Relaxed point defects in Ta5N6 (P63/mcm)

Each is one defect in a periodic cell, named by the atoms that it adds and removes. Nearby atoms may have rearranged, and its site needn't be the most stable one. Unless it was free, the lattice is the bulk crystal's, which may come from another functional.

Hf in place of one Ta atom (HfN48Ta39), relaxed in r2SCAN:
88
Lattice="-10.3705 0 0 5.1852 -8.9811 0 0 0 10.4211" pbc="T T T"
Ta -2.571 -7.497 0
Ta 2.571 -7.497 0
Hf -5.185 -5.987 0
Ta 0 -5.983 0
Ta -5.185 -2.969 0
Ta 0 -2.994 0
Ta -7.781 -1.499 0
Ta -2.589 -1.499 0
N -4.268 -7.459 1.283
N 0.881 -7.452 1.271
N -1.704 -6.025 1.269
N 3.452 -6.046 1.283
N -4.369 -4.457 1.283
N 0.823 -4.491 1.266
N -6.893 -2.954 1.269
N -1.708 -2.958 1.266
N -4.301 -1.528 1.271
N 0.885 -1.532 1.266
N -6.951 -0.001 1.271
N -1.773 -0.002 1.269
Ta -0.838 -7.526 2.61
Ta 4.348 -7.531 2.613
Ta -3.43 -5.941 2.613
Ta 1.749 -5.948 2.611
Ta -6.103 -4.491 2.613
Ta -0.914 -4.491 2.606
Ta -3.433 -3.031 2.611
Ta 1.753 -3.037 2.606
Ta -6.027 -1.453 2.61
Ta -0.84 -1.454 2.606
Ta -8.686 -0.002 2.611
Ta -3.506 -0.002 2.61
N 0.884 -7.45 3.95
N -4.299 -7.449 3.947
N -1.706 -6.021 3.949
N 3.476 -6.024 3.947
N -4.362 -4.489 3.947
N 0.822 -4.489 3.944
N -6.895 -2.958 3.949
N -1.706 -2.958 3.944
N -4.301 -1.531 3.95
N 0.884 -1.534 3.944
N -6.953 0 3.95
N -1.769 -0.002 3.949
Ta -2.592 -7.484 5.211
Ta 2.592 -7.484 5.211
Ta -5.185 -5.987 5.211
Ta 0 -5.982 5.211
Ta -5.185 -2.993 5.211
Ta 0 -2.994 5.211
Ta -7.782 -1.499 5.211
Ta -2.588 -1.499 5.211
N -0.884 -7.45 6.471
N 4.299 -7.449 6.474
N -3.476 -6.024 6.474
N 1.706 -6.021 6.472
N -6.008 -4.489 6.474
N -0.822 -4.489 6.477
N -3.475 -2.958 6.472
N 1.706 -2.958 6.477
N -6.069 -1.531 6.471
N -0.884 -1.534 6.477
N -8.602 -0.002 6.472
N -3.417 0 6.471
Ta -4.348 -7.531 7.808
Ta 0.838 -7.526 7.811
Ta -1.749 -5.948 7.81
Ta 3.43 -5.941 7.808
Ta -4.267 -4.491 7.808
Ta 0.914 -4.491 7.815
Ta -6.937 -3.031 7.81
Ta -1.753 -3.037 7.815
Ta -4.344 -1.453 7.811
Ta 0.84 -1.454 7.815
Ta -6.865 -0.002 7.811
Ta -1.684 -0.002 7.81
N -0.881 -7.452 9.15
N 4.268 -7.459 9.138
N -3.452 -6.046 9.138
N -6.001 -4.457 9.138
N -6.069 -1.528 9.15
N -3.42 -0.001 9.15
N 1.704 -6.025 9.152
N -0.823 -4.491 9.155
N -3.477 -2.954 9.152
N 1.708 -2.958 9.155
N -0.885 -1.532 9.155
N -8.598 -0.002 9.152

Hf in place of one N atom (HfN47Ta40), relaxed in r2SCAN:
88
Lattice="-10.3705 0 0 5.1852 -8.9811 0 0 0 10.4211" pbc="T T T"
Ta 2.614 -7.485 0.018
Ta 0.015 -5.99 0.037
Ta -5.171 -2.991 0.037
Ta -2.571 -1.496 0.018
N -4.318 -4.508 1.244
N 0.867 -4.473 1.244
N 0.912 -7.454 1.281
N -4.276 -7.45 1.256
N -6.862 -6.022 1.261
N -1.687 -6.032 1.272
N -1.677 -2.959 1.261
N -6.872 -2.949 1.272
N -9.462 -1.531 1.256
N -4.273 -1.527 1.281
N -6.891 0 1.261
N -1.74 0 1.276
Ta -5.996 -7.514 2.575
Ta -0.807 -7.53 2.614
Ta -3.395 -5.959 2.603
Ta 1.789 -5.942 2.6
Ta -6.06 -4.493 2.585
Ta -0.875 -4.488 2.585
Ta -8.58 -3.022 2.603
Ta -3.396 -3.039 2.6
Ta -5.992 -1.451 2.614
Ta -0.811 -1.467 2.575
Ta -8.635 0 2.563
Ta -3.463 0 2.618
N -4.267 -7.445 3.945
N -1.682 -6.045 3.942
N -4.301 -4.483 3.88
N 0.884 -4.498 3.88
N -6.867 -2.936 3.942
N -9.452 -1.536 3.945
N -6.943 0 3.932
N 0.902 -7.438 3.955
N -6.856 -6.034 3.952
N -1.67 -2.947 3.952
N -4.284 -1.543 3.955
N -1.736 0 3.984
Ta 2.52 -7.41 5.216
Ta -0.058 -5.897 5.193
Ta -5.128 -5.828 5.234
Ta 0.057 -3.153 5.234
Ta -5.243 -3.084 5.193
Ta -2.665 -1.571 5.216
Hf -10.265 0 5.32
Ta -2.565 -7.593 5.371
Ta -7.75 -1.388 5.371
N -0.827 -7.407 6.511
N 4.275 -7.415 6.501
N -3.477 -5.966 6.505
N 1.706 -6.022 6.5
N -3.479 -2.959 6.5
N 1.708 -3.015 6.505
N -6.012 -1.574 6.511
N -0.91 -1.567 6.501
N -3.371 0 6.488
N -6.034 -4.495 6.562
N -0.849 -4.487 6.562
Ta -4.345 -7.475 7.846
Ta 0.856 -7.53 7.844
Ta -1.741 -5.938 7.843
Ta -6.926 -3.043 7.843
Ta -4.329 -1.451 7.844
Ta 0.841 -1.506 7.846
Ta -6.815 0 7.756
Ta 3.435 -5.952 7.862
Ta -4.263 -4.474 7.854
Ta 0.922 -4.507 7.854
Ta -1.751 -3.029 7.862
Ta -1.685 0 7.89
N -8.564 0 9.083
N 4.294 -7.49 9.195
N -0.877 -7.432 9.168
N -3.415 -6 9.181
N 1.72 -6.031 9.187
N -6.009 -4.484 9.198
N -0.824 -4.497 9.198
N -8.6 -2.981 9.181
N -3.465 -2.95 9.187
N -6.062 -1.549 9.168
N -0.891 -1.491 9.195
N -3.425 0 9.189
Ta -2.572 -7.509 10.413
Ta -5.157 -6.004 10.381
Ta 0.028 -2.977 10.381
Ta -7.758 -1.472 10.413
